Relaxed structures from a DFT study of Cl on O's site in amorphous InGaZnO4 of low density (5.53 g/cm³)

They can include metastable forms and reference structures, such as a clean host or a free molecule. Learned potentials proposed many of the starting structures, and made any amorphous part.

A periodic cell (1 Cl, 24 Ga, 24 In, 95 O and 24 Zn atoms, charge +1), relaxed in r2SCAN:
168
Lattice="13.0894 0 0 0 13.0894 0 0 0 13.0894" pbc="T T T"
In 1.094 0.263 0.053
O 7.661 2.25 0.102
Ga 9.439 2.449 0.084
Ga 3.996 0.854 0.157
Zn 3.656 4.121 0.233
O 9.786 6.926 0.233
O 9.698 4.301 0.296
O 11.648 11.988 0.307
In 9.811 10.757 0.375
In 13.042 10.289 0.53
O 4.689 2.46 0.712
O 1.817 3.597 0.721
Zn 11.507 7.58 0.805
O 13.026 6.203 0.929
O 4.284 10.465 0.862
O 5.32 7.978 0.976
Zn 5.777 11.704 1.094
Ga 6.426 2.101 1.348
O 1.515 8.922 1.304
O 2.925 0.055 1.443
Zn 7.181 8.659 1.431
O 10.383 1.825 1.522
O 11.259 9.452 1.515
Zn 2.613 11.063 1.456
O 0.112 1.148 1.611
O 4.212 5.259 1.939
In 9.293 5.707 1.946
Ga 5.595 6.467 2.033
O 7.434 6.699 2.008
O 9.321 12.006 1.995
O 6.2 0.357 2.078
Ga 1.075 2.63 2.127
O 0.819 11.466 2.057
In 11.26 0.015 2.173
O 6.607 10.414 2.363
Zn 4.702 9.295 2.453
O 12.723 3.694 2.677
Ga 11.034 2.898 2.871
O 6.098 3.165 2.861
Zn 4.101 3.448 2.907
O 11.008 6.824 2.925
In 12.93 5.733 2.972
Ga 8.1 11.253 3.1
Zn 1.658 8.658 3.208
O 2.494 2.359 3.27
Zn 2.758 0.446 3.396
O 9.868 4.232 3.354
O 3.126 9.921 3.369
O 4.901 7.421 3.61
In 11.157 9.695 3.582
Zn 3.321 6.147 3.724
O 1.529 6.776 3.651
O 9.044 9.798 3.678
Ga 5.92 0.169 3.842
Ga 0.398 11.452 3.804
O 11.677 11.721 3.758
O 11.33 1.392 3.921
O 0.299 9.634 4.399
O 4.301 12.701 4.371
O 7.399 12.282 4.522
Ga 6.631 3.188 4.587
O 3.735 4.42 4.628
O 1.682 12.358 4.694
Ga 10.974 6.739 4.832
O 8.295 2.474 4.958
O 7.505 7.628 4.957
O 12.482 5.731 5.098
Ga 5.743 8.095 5.138
In 3.551 10.853 5.141
O 5.928 1.538 5.197
Ga 8.822 8.843 5.23
O 10.685 8.512 5.287
O 5.424 9.877 5.42
In 9.486 4.02 5.53
O 6.409 4.736 5.484
O 9.524 6.035 5.633
Ga 11.399 1.295 5.732
Zn 1.189 6.355 5.803
Zn 2.646 3.398 5.91
In 8.006 0.698 5.973
O 3.097 6.599 6.049
Ga 4.63 5.348 6.053
O 11.154 3.098 6.155
Ga 0.761 9.583 6.263
Zn 6.783 10.929 6.266
O 2.721 1.598 6.382
O 9.953 0.426 6.519
In 4.558 0.752 6.609
In 7.574 6.165 6.581
O 5.539 6.953 6.641
O 2.578 9.579 6.56
O 8.259 9.808 6.649
In 1.411 13.04 6.703
O 12.823 1.125 6.842
O 0.298 7.899 6.778
O 1.313 4.527 6.938
O 0.027 11.148 6.949
O 3.451 12.093 6.951
O 6.517 12.7 7.113
In 12.474 4.052 7.324
O 4.17 4.165 7.365
Zn 3.748 7.674 7.51
O 8.623 4.414 7.581
O 11.614 5.836 8.091
Ga 12.175 7.59 8.053
O 8.352 7.148 8.214
Zn 8.807 8.978 8.327
Zn 9.779 0.771 8.44
In 3.345 10.658 8.408
In 11.678 11.145 8.42
Zn 2.563 4.726 8.461
O 10.997 8.988 8.505
O 4.691 9.099 8.497
O 8.024 1.496 8.585
O 4.995 1.333 8.7
Cl 9.099 11.434 8.694
O 1.417 0.152 8.889
Ga 6.583 0.358 8.872
In 9.689 5.778 8.903
Zn 12.874 1.204 8.973
Zn 4.869 3.386 9.013
O 12.146 2.977 9.138
Zn 8.008 3.384 9.143
O 11.3 0.058 9.232
O 2.824 6.58 9.178
O 1.661 10.016 9.375
O 3.009 3.246 9.664
O 13.071 7.539 9.73
Zn 1.852 8.217 9.849
In 2.993 1.205 9.875
O 6.401 4.1 9.869
Ga 5.763 8.718 9.935
O 7.609 9.075 10.054
O 3.524 12.101 10.053
O 6.522 12.151 10.129
O 9.581 4.189 10.355
O 5.331 7.02 10.443
O 12.229 10.883 10.41
In 1.149 11.702 10.526
Zn 13.025 5.863 10.59
Ga 11.2 3.237 10.688
O 10.235 6.855 10.697
In 11.588 8.828 10.685
Ga 3.472 6.356 10.968
In 8.02 10.924 11.041
Ga 6.174 5.468 11.064
Ga 4.963 11.761 11.12
O 0.08 0.407 11.279
O 5.313 9.956 11.269
In 11.168 12.884 11.434
O 12.129 4.554 11.595
O 9.934 9.635 11.556
O 10.491 1.88 11.694
O 1.627 5.79 11.678
O 7.771 6.06 11.733
O 2.94 8.061 11.667
In 8.596 8.015 11.788
O 2.737 1.075 11.942
O 4.5 5.115 11.904
Ga 9.612 5.446 11.944
O 9.238 12.248 11.982
O 12.68 8.511 12.428
O 1.48 11.325 12.548
O 5.283 12.762 12.607
Zn 4.322 9.011 12.681
Zn 0.464 4.548 12.919
In 1.363 7.453 13.002
O 7.909 9.656 13.045

A periodic cell (1 Cl, 24 Ga, 24 In, 95 O and 24 Zn atoms, charge +1), relaxed in HSE06:
168
Lattice="13.0894 0 0 0 13.0894 0 0 0 13.0894" pbc="T T T"
In 1.098 0.265 0.041
Ga 3.992 0.849 0.141
O 7.672 2.236 0.135
Ga 9.442 2.447 0.088
Zn 3.682 4.118 0.244
O 9.778 6.914 0.223
O 9.679 4.301 0.28
O 11.636 11.982 0.307
In 9.809 10.758 0.365
In 13.026 10.296 0.543
O 4.701 2.446 0.683
O 1.831 3.595 0.718
Zn 11.491 7.576 0.826
O 13.04 6.212 0.938
O 4.276 10.462 0.87
O 5.325 7.98 0.999
Zn 5.761 11.707 1.09
O 1.491 8.932 1.307
O 2.922 0.051 1.425
Ga 6.415 2.088 1.353
Zn 7.185 8.655 1.421
Zn 2.597 11.061 1.437
O 10.409 1.828 1.51
O 11.248 9.46 1.528
O 0.122 1.15 1.59
In 9.288 5.684 1.933
O 4.234 5.254 1.953
O 7.44 6.68 2.01
O 9.327 12.002 1.982
O 6.188 0.349 2.082
Ga 1.084 2.629 2.113
Ga 5.604 6.47 2.052
O 0.809 11.465 2.062
In 11.262 0.02 2.159
O 6.613 10.415 2.349
Zn 4.7 9.303 2.459
O 12.736 3.699 2.667
Ga 11.052 2.899 2.861
O 6.079 3.128 2.881
Zn 4.093 3.457 2.937
O 11 6.774 2.889
In 12.943 5.731 2.97
Ga 8.092 11.268 3.081
Zn 1.642 8.671 3.213
O 2.494 2.349 3.254
O 9.859 4.205 3.338
Zn 2.754 0.439 3.386
O 3.125 9.915 3.383
O 1.534 6.779 3.645
O 4.909 7.414 3.627
In 11.136 9.739 3.582
Zn 3.325 6.152 3.738
O 9.037 9.833 3.692
O 11.68 11.74 3.746
Ga 5.905 0.17 3.842
Ga 0.397 11.458 3.806
O 11.335 1.395 3.913
O 0.281 9.651 4.404
O 4.294 12.688 4.362
O 7.395 12.293 4.503
Ga 6.619 3.179 4.602
O 3.719 4.424 4.65
O 1.671 12.363 4.703
Ga 10.957 6.73 4.79
O 8.279 2.482 4.988
O 7.502 7.638 4.969
O 12.482 5.763 5.072
In 3.55 10.852 5.142
O 5.921 1.524 5.204
Ga 5.74 8.091 5.155
O 10.67 8.501 5.234
Ga 8.816 8.852 5.221
O 5.418 9.872 5.432
In 9.505 4.003 5.519
O 6.398 4.725 5.496
O 9.512 6.01 5.584
Ga 11.411 1.305 5.722
Zn 1.185 6.371 5.811
In 8.014 0.681 5.94
Zn 2.643 3.404 5.958
O 11.189 3.114 6.132
Ga 4.626 5.346 6.063
O 3.101 6.602 6.072
Ga 0.747 9.598 6.263
Zn 6.779 10.921 6.277
O 2.735 1.591 6.394
O 9.948 0.463 6.506
In 4.565 0.747 6.621
In 7.587 6.152 6.56
O 5.55 6.939 6.645
O 2.556 9.619 6.556
O 8.265 9.809 6.645
In 1.423 13.044 6.705
O 12.823 1.1 6.834
O 0.292 7.916 6.789
O 1.291 4.531 6.968
O 0.011 11.147 6.966
O 3.466 12.096 6.95
O 6.551 12.709 7.11
In 12.46 4.061 7.35
O 4.16 4.174 7.378
O 8.645 4.417 7.575
Zn 3.776 7.633 7.559
O 11.607 5.846 8.089
Ga 12.179 7.594 8.063
O 8.367 7.135 8.182
Zn 8.808 8.965 8.319
Zn 9.781 0.768 8.428
In 3.34 10.659 8.398
In 11.675 11.138 8.43
Zn 2.562 4.722 8.482
O 11.002 8.986 8.511
O 4.687 9.109 8.505
O 8.038 1.499 8.64
O 5.011 1.321 8.694
Cl 9.113 11.429 8.67
O 1.419 0.147 8.891
Ga 6.604 0.36 8.873
In 9.689 5.781 8.9
Zn 12.857 1.187 8.954
Zn 4.868 3.368 9.016
O 12.122 2.964 9.131
Zn 8.008 3.394 9.141
O 11.292 0.041 9.241
O 2.825 6.581 9.204
O 1.689 10.026 9.4
O 3.011 3.215 9.659
O 13.064 7.547 9.741
In 2.992 1.186 9.871
O 6.396 4.119 9.857
Zn 1.847 8.225 9.88
Ga 5.763 8.731 9.939
O 3.548 12.107 10.033
O 7.61 9.076 10.051
O 6.547 12.145 10.125
O 9.588 4.201 10.354
O 12.241 10.868 10.398
O 5.324 7.038 10.451
In 1.139 11.698 10.529
Zn 13.024 5.875 10.611
Ga 11.199 3.243 10.694
O 10.225 6.853 10.691
In 11.591 8.835 10.689
Ga 3.47 6.372 10.991
In 8.05 10.918 11.012
Ga 6.165 5.481 11.051
Ga 4.981 11.764 11.1
O 0.074 0.387 11.283
O 5.313 9.961 11.268
In 11.167 12.896 11.438
O 9.938 9.633 11.545
O 12.157 4.532 11.587
O 10.489 1.884 11.693
O 1.623 5.821 11.692
O 7.759 6.078 11.72
O 2.935 8.065 11.695
In 8.611 8.017 11.781
O 2.732 1.06 11.929
O 4.502 5.128 11.902
Ga 9.582 5.449 11.935
O 9.253 12.23 11.963
O 12.663 8.522 12.439
O 1.454 11.329 12.55
O 5.274 12.756 12.594
Zn 4.338 9.014 12.688
Zn 0.483 4.562 12.927
In 1.343 7.474 13.009
O 7.934 9.64 13.037

A periodic cell (1 Cl, 24 Ga, 24 In, 95 O and 24 Zn atoms, charge -1), relaxed in r2SCAN:
168
Lattice="13.0894 0 0 0 13.0894 0 0 0 13.0894" pbc="T T T"
O 7.662 2.161 0.148
Ga 4.009 0.862 0.16
Zn 3.597 4.134 0.186
O 9.835 6.862 0.193
Ga 9.43 2.423 0.295
O 11.647 12.033 0.337
O 9.579 4.281 0.447
In 9.83 10.742 0.356
Zn 11.52 7.664 0.543
In 13.053 10.353 0.471
O 1.735 3.646 0.621
O 4.673 2.478 0.737
O 12.961 6.287 0.823
O 4.285 10.465 0.841
O 5.321 7.979 0.971
Zn 5.782 11.709 1.095
O 1.536 8.947 1.193
O 2.917 0.064 1.423
Ga 6.408 2.092 1.375
Zn 7.195 8.64 1.38
O 11.277 9.438 1.441
Zn 2.603 11.103 1.359
O 0.09 1.179 1.576
O 10.23 1.794 1.824
O 4.221 5.243 1.908
In 9.32 5.755 1.975
Ga 5.596 6.455 2.014
O 7.437 6.704 2.01
O 9.361 11.955 2.023
O 6.155 0.35 2.103
Ga 1.044 2.686 2.058
O 0.833 11.436 2.057
In 11.292 0.014 2.22
O 6.633 10.412 2.33
Zn 4.715 9.303 2.431
O 12.707 3.749 2.636
O 6.109 3.157 2.88
Zn 4.101 3.433 2.861
In 12.895 5.809 2.863
Ga 11.069 2.922 3.001
O 10.958 6.905 2.961
Zn 1.686 8.642 3.089
Ga 8.118 11.235 3.119
O 2.473 2.367 3.18
Zn 2.722 0.448 3.377
O 3.153 9.889 3.376
O 9.944 4.309 3.475
O 1.546 6.762 3.517
In 11.158 9.587 3.506
O 4.92 7.384 3.596
Zn 3.314 6.118 3.716
O 9.041 9.766 3.712
Ga 0.437 11.371 3.813
O 11.701 11.638 3.759
Ga 5.939 0.145 3.874
O 11.522 1.425 4.029
O 0.35 9.538 4.353
O 4.307 12.7 4.403
O 7.431 12.286 4.535
Ga 6.649 3.177 4.602
O 3.741 4.369 4.6
O 1.697 12.367 4.643
Ga 10.969 6.698 4.848
O 8.319 2.474 4.982
O 12.51 5.741 5.001
O 7.543 7.604 5.003
Ga 5.765 8.063 5.108
In 3.572 10.816 5.149
O 5.942 1.53 5.229
O 10.707 8.492 5.297
Ga 8.846 8.838 5.284
O 5.473 9.853 5.363
O 6.402 4.744 5.46
In 9.506 4.016 5.607
Ga 11.427 1.344 5.831
O 9.592 6.04 5.813
Zn 1.168 6.285 5.768
Zn 2.656 3.366 5.911
Ga 4.608 5.331 6.019
O 3.077 6.563 5.961
In 7.955 0.727 6.061
Ga 0.875 9.471 6.23
O 2.673 1.548 6.337
O 11.158 3.114 6.336
Zn 6.786 10.859 6.325
O 9.95 0.411 6.511
In 4.505 0.686 6.573
In 7.541 6.138 6.615
O 5.504 6.945 6.614
O 2.692 9.425 6.581
O 8.288 9.78 6.737
In 11.129 11.041 6.67
In 1.37 12.972 6.713
O 0.297 7.83 6.788
O 0.262 11.099 6.793
O 1.33 4.507 6.91
O 12.769 1.052 7.009
O 3.42 12.014 6.953
O 6.439 12.608 7.092
O 4.163 4.144 7.332
Zn 3.719 7.698 7.444
In 12.558 3.976 7.514
O 8.541 4.336 7.57
Ga 12.119 7.552 8.036
O 11.629 5.762 8.223
O 8.249 7.046 8.308
Zn 9.759 0.724 8.423
O 7.906 1.437 8.383
Zn 8.855 8.871 8.381
Zn 2.553 4.716 8.472
O 10.864 8.824 8.464
O 4.732 9.109 8.496
In 3.315 10.614 8.462
O 4.953 1.289 8.659
Ga 6.524 0.279 8.833
O 1.442 0.164 8.894
In 9.617 5.644 8.898
Cl 9.252 11.559 8.858
Zn 4.88 3.363 8.971
Zn 12.906 1.244 9.138
O 2.857 6.58 9.124
Zn 7.997 3.257 9.154
O 12.62 3.194 9.414
O 1.624 9.977 9.434
O 3.046 3.24 9.647
O 10.991 1.166 9.69
O 12.985 7.601 9.729
Zn 1.789 8.128 9.81
In 3.01 1.197 9.868
O 6.403 4.044 9.856
Ga 5.792 8.69 9.93
O 7.645 9.04 10.041
O 3.55 12.085 10.054
O 6.53 12.14 10.147
O 9.572 3.95 10.294
O 5.364 6.99 10.431
In 11.712 9.281 10.427
O 12.1 11.284 10.402
In 1.039 11.748 10.447
Zn 12.307 5.98 10.497
Ga 11.182 2.95 10.652
O 10.288 6.62 10.673
Ga 3.464 6.332 10.947
Ga 6.209 5.437 11.043
In 8.05 10.875 11.03
Ga 4.977 11.737 11.127
O 0.087 0.551 11.239
O 5.376 9.938 11.282
O 9.991 9.565 11.502
In 11.13 12.965 11.471
O 1.637 5.819 11.641
O 2.984 8.07 11.602
O 11.83 4.561 11.674
O 7.848 5.961 11.675
In 8.72 7.907 11.719
O 2.779 1.141 11.936
O 4.518 5.096 11.879
Ga 9.747 5.255 11.967
O 9.207 12.213 12.032
O 10.657 1.921 12.121
O 12.693 8.668 12.258
O 1.47 11.426 12.495
O 5.283 12.759 12.611
Zn 0.413 4.618 12.719
Zn 4.325 8.997 12.661
In 1.326 7.501 12.861
O 7.995 9.557 13.012
In 1.088 0.362 13.072

A periodic cell (1 Cl, 24 Ga, 24 In, 95 O and 24 Zn atoms, charge -1), relaxed in HSE06:
168
Lattice="13.0894 0 0 0 13.0894 0 0 0 13.0894" pbc="T T T"
Ga 4.007 0.865 0.139
O 7.666 2.137 0.181
Zn 3.616 4.136 0.195
O 9.832 6.841 0.183
Ga 9.429 2.41 0.288
O 11.635 12.016 0.335
O 9.555 4.267 0.421
In 9.823 10.737 0.358
In 13.034 10.35 0.485
O 1.742 3.641 0.61
Zn 11.503 7.648 0.616
O 4.684 2.47 0.709
O 12.976 6.287 0.829
O 4.278 10.463 0.849
O 5.326 7.984 0.998
Zn 5.764 11.716 1.099
O 1.516 8.953 1.19
Zn 2.583 11.116 1.283
O 2.916 0.066 1.397
Ga 6.394 2.083 1.383
Zn 7.196 8.639 1.389
O 11.263 9.444 1.481
O 0.104 1.174 1.553
O 10.266 1.792 1.798
O 4.238 5.238 1.917
Ga 1.054 2.68 2.041
In 9.306 5.713 1.954
Ga 5.601 6.457 2.032
O 7.441 6.679 2.01
O 9.374 11.947 2.022
O 6.135 0.347 2.112
O 0.837 11.428 2.052
In 11.304 0.02 2.198
O 6.639 10.421 2.325
Zn 4.702 9.313 2.434
O 12.721 3.74 2.634
O 6.091 3.126 2.902
Zn 4.094 3.448 2.89
In 12.918 5.79 2.857
O 10.954 6.81 2.897
Ga 11.082 2.916 2.993
Zn 1.67 8.655 3.089
Ga 8.107 11.263 3.112
O 2.479 2.357 3.158
Zn 2.729 0.441 3.36
O 3.16 9.862 3.416
O 9.921 4.264 3.458
O 1.549 6.765 3.503
In 11.132 9.68 3.529
O 4.933 7.368 3.613
Zn 3.314 6.131 3.742
O 9.032 9.819 3.742
O 11.732 11.682 3.744
Ga 0.461 11.38 3.806
Ga 5.931 0.156 3.882
O 11.517 1.427 4.024
O 0.353 9.565 4.367
O 4.308 12.693 4.408
O 7.434 12.32 4.519
Ga 6.634 3.174 4.62
O 3.727 4.375 4.625
O 1.702 12.38 4.644
Ga 10.949 6.679 4.781
O 8.295 2.482 5.011
O 12.51 5.766 4.977
O 7.545 7.614 5.003
Ga 5.769 8.061 5.115
O 5.931 1.526 5.246
O 10.694 8.466 5.218
In 3.587 10.81 5.159
Ga 8.847 8.845 5.28
O 5.478 9.849 5.377
O 6.39 4.738 5.478
In 9.521 3.996 5.598
Ga 11.433 1.349 5.823
O 9.58 6.014 5.751
Zn 1.159 6.299 5.78
Zn 2.659 3.374 5.964
Ga 4.604 5.339 6.034
O 3.078 6.569 5.969
In 7.953 0.723 6.055
Ga 0.89 9.483 6.234
O 11.195 3.13 6.308
O 2.684 1.543 6.359
Zn 6.785 10.841 6.359
O 9.938 0.459 6.511
In 4.506 0.676 6.578
In 7.556 6.131 6.588
O 5.513 6.944 6.613
O 2.702 9.433 6.593
O 8.288 9.761 6.742
In 11.168 11.056 6.675
In 1.382 12.971 6.712
O 0.295 7.851 6.799
O 0.302 11.104 6.82
O 1.314 4.52 6.937
O 12.761 1.009 6.996
O 3.431 12.008 6.951
O 6.457 12.608 7.092
O 4.151 4.163 7.349
In 12.543 4.004 7.522
Zn 3.729 7.707 7.451
O 8.567 4.34 7.56
Ga 12.128 7.564 8.051
O 11.623 5.779 8.223
O 8.265 7.031 8.274
Zn 9.746 0.725 8.426
O 7.902 1.442 8.396
Zn 8.86 8.856 8.382
Zn 2.55 4.725 8.497
O 10.865 8.81 8.491
O 4.739 9.129 8.506
In 3.32 10.624 8.466
O 4.961 1.279 8.65
Ga 6.531 0.277 8.832
Cl 9.255 11.553 8.84
O 1.442 0.157 8.901
In 9.617 5.644 8.892
Zn 4.872 3.349 8.974
Zn 12.889 1.233 9.11
Zn 7.989 3.272 9.143
O 2.858 6.593 9.144
O 12.594 3.181 9.39
O 1.655 9.995 9.463
O 3.04 3.213 9.638
O 10.987 1.151 9.691
O 12.981 7.616 9.746
O 6.394 4.059 9.846
Zn 1.786 8.14 9.838
In 3.011 1.181 9.858
Ga 5.794 8.7 9.936
O 7.647 9.033 10.047
O 3.592 12.098 10.031
O 6.562 12.142 10.148
O 9.573 3.956 10.284
O 5.36 7.01 10.447
In 11.702 9.279 10.444
O 12.091 11.272 10.404
In 1.013 11.747 10.443
Zn 12.274 5.997 10.509
Ga 11.176 2.946 10.647
O 10.274 6.61 10.666
Ga 6.2 5.449 11.032
Ga 3.457 6.351 10.965
In 8.086 10.865 11.002
Ga 5.005 11.742 11.113
O 0.075 0.533 11.239
O 5.378 9.945 11.284
O 9.98 9.558 11.496
In 11.128 12.96 11.467
O 1.633 5.846 11.648
O 2.976 8.075 11.631
O 11.835 4.548 11.664
O 7.839 5.971 11.663
In 8.726 7.901 11.734
O 2.774 1.126 11.917
O 4.515 5.108 11.872
Ga 9.726 5.249 11.952
O 9.219 12.19 12.022
O 10.638 1.909 12.101
O 12.663 8.673 12.284
O 1.441 11.429 12.49
O 5.276 12.756 12.603
Zn 0.425 4.628 12.709
Zn 4.343 8.995 12.667
In 1.3 7.517 12.863
In 1.091 0.368 13.049
O 8.019 9.535 13.022

A periodic cell (24 Ga, 24 In, 96 O and 24 Zn atoms), relaxed in r2SCAN:
168
Lattice="13.0894 0 0 0 13.0894 0 0 0 13.0894" pbc="T T T"
In 1.071 0.218 0.088
Ga 3.989 0.84 0.196
O 7.587 2.309 0.176
Zn 3.629 4.203 0.16
O 8.056 9.528 0.189
Ga 9.349 2.517 0.331
O 9.759 6.944 0.262
O 9.664 4.36 0.379
In 9.738 10.786 0.376
O 11.605 12.013 0.402
In 13.009 10.297 0.556
O 1.795 3.7 0.716
Zn 11.482 7.611 0.741
O 4.61 2.482 0.814
O 12.97 6.189 0.869
O 4.285 10.473 0.883
O 5.405 8.016 1.035
Zn 5.778 11.713 1.131
O 1.439 8.885 1.29
Ga 6.377 2.088 1.423
O 2.905 0.04 1.469
O 11.232 9.458 1.51
Zn 2.607 11.017 1.486
O 0.084 1.208 1.585
Zn 7.273 8.629 1.627
O 10.263 1.852 1.769
O 4.242 5.311 1.866
In 9.318 5.738 2.019
O 9.269 12.043 2.018
Ga 1.046 2.69 2.068
Ga 5.626 6.495 2.069
O 0.829 11.48 2.077
In 11.193 0.025 2.25
O 6.135 0.366 2.153
O 7.463 6.69 2.203
O 6.587 10.453 2.442
Zn 4.749 9.328 2.496
Zn 4.181 3.51 2.779
O 12.757 3.737 2.77
O 6.157 3.191 2.901
In 12.904 5.799 2.942
Ga 11.089 2.912 3.02
O 11.005 6.913 2.965
Zn 1.659 8.677 3.184
Ga 8.077 11.307 3.163
O 2.445 2.383 3.292
Zn 2.708 0.41 3.377
O 9.936 4.268 3.441
O 3.133 9.931 3.394
O 1.534 6.781 3.637
In 11.136 9.643 3.576
O 4.948 7.462 3.655
Zn 3.371 6.202 3.774
O 9.034 9.874 3.789
Ga 0.367 11.459 3.825
O 11.645 11.682 3.762
Ga 5.897 0.182 3.937
O 11.483 1.386 4.011
O 0.288 9.631 4.392
O 4.242 12.73 4.375
O 3.839 4.418 4.522
O 7.399 12.341 4.581
Ga 6.606 3.179 4.653
O 1.615 12.41 4.733
Ga 10.866 6.761 4.862
O 8.267 2.432 5.03
Zn 2.412 3.171 5.13
O 12.408 5.798 5.095
O 7.483 7.843 5.229
In 3.543 10.905 5.173
O 5.84 1.571 5.255
Ga 5.667 8.1 5.266
O 10.664 8.539 5.36
Ga 8.834 9.023 5.399
O 6.404 4.735 5.531
O 9.372 6.019 5.516
O 5.403 9.909 5.504
In 9.444 3.997 5.598
Zn 1.318 6.435 5.715
Ga 11.408 1.309 5.822
O 3.217 6.688 5.954
In 8.034 0.681 6.117
Ga 4.569 5.258 6.093
O 11.151 3.112 6.212
O 1.422 4.444 6.211
Ga 0.743 9.597 6.262
Zn 6.739 10.89 6.437
O 2.595 1.766 6.492
O 10.006 0.399 6.594
In 7.546 6.159 6.635
O 2.538 9.702 6.579
In 4.474 0.922 6.708
O 5.535 6.89 6.729
O 0.341 7.889 6.771
In 1.388 13.024 6.792
In 12.571 4.393 6.866
O 8.438 10.076 6.857
O 13.021 11.123 6.945
O 12.787 1.065 6.966
O 3.423 12.2 7.003
O 6.494 12.687 7.146
O 4.204 4.088 7.414
O 8.636 4.412 7.612
Zn 3.849 7.54 7.669
O 11.439 5.905 7.83
Zn 2.318 3.657 7.901
Ga 12.172 7.562 8.019
O 8.299 7.087 8.303
Zn 8.807 8.885 8.339
In 11.439 11.013 8.254
O 4.839 9.197 8.418
In 3.409 10.681 8.439
Zn 9.911 0.803 8.538
O 8.036 1.496 8.5
O 10.912 8.915 8.468
O 5.052 1.378 8.736
O 0.383 3.769 8.697
Ga 6.603 0.379 8.866
Zn 13.084 1.755 8.856
O 1.374 0.252 8.978
In 9.703 5.748 8.962
O 9.782 11.979 8.985
Zn 7.975 3.355 9.119
Zn 4.832 3.485 9.135
O 2.821 6.801 9.156
O 1.724 10.086 9.434
O 11.241 1.802 9.478
O 3.014 3.064 9.648
O 13.008 7.386 9.689
Zn 1.702 8.247 9.754
O 6.428 4.145 9.896
Ga 5.832 8.812 9.913
In 3.1 1.066 9.962
O 7.689 9.223 9.991
O 3.766 12.12 10.03
Zn 0.404 5.221 10.068
O 6.725 12.162 10.11
O 12.143 10.886 10.219
O 9.522 4.193 10.444
O 5.372 7.101 10.387
In 8.564 11.141 10.473
In 0.954 11.73 10.475
In 11.576 8.742 10.638
O 10.143 6.89 10.729
Ga 11.025 3.079 10.8
Ga 3.45 6.429 10.883
Ga 6.169 5.55 11.039
Ga 5.187 11.747 11.136
O 13.075 0.404 11.339
O 5.325 9.934 11.297
O 12.257 4.305 11.35
O 9.947 9.703 11.475
O 1.633 5.755 11.554
In 11.114 13.05 11.624
O 4.474 5.148 11.8
O 7.707 6.151 11.818
O 2.958 8.04 11.768
In 8.557 8.123 11.812
O 2.706 1.05 12.011
Ga 9.509 5.495 11.999
O 9.239 12.301 12.004
O 10.42 1.91 12.062
O 12.644 8.563 12.396
O 1.391 11.32 12.502
O 5.323 12.797 12.635
Zn 4.358 8.99 12.719
Zn 0.424 4.559 12.776
In 1.296 7.436 12.903
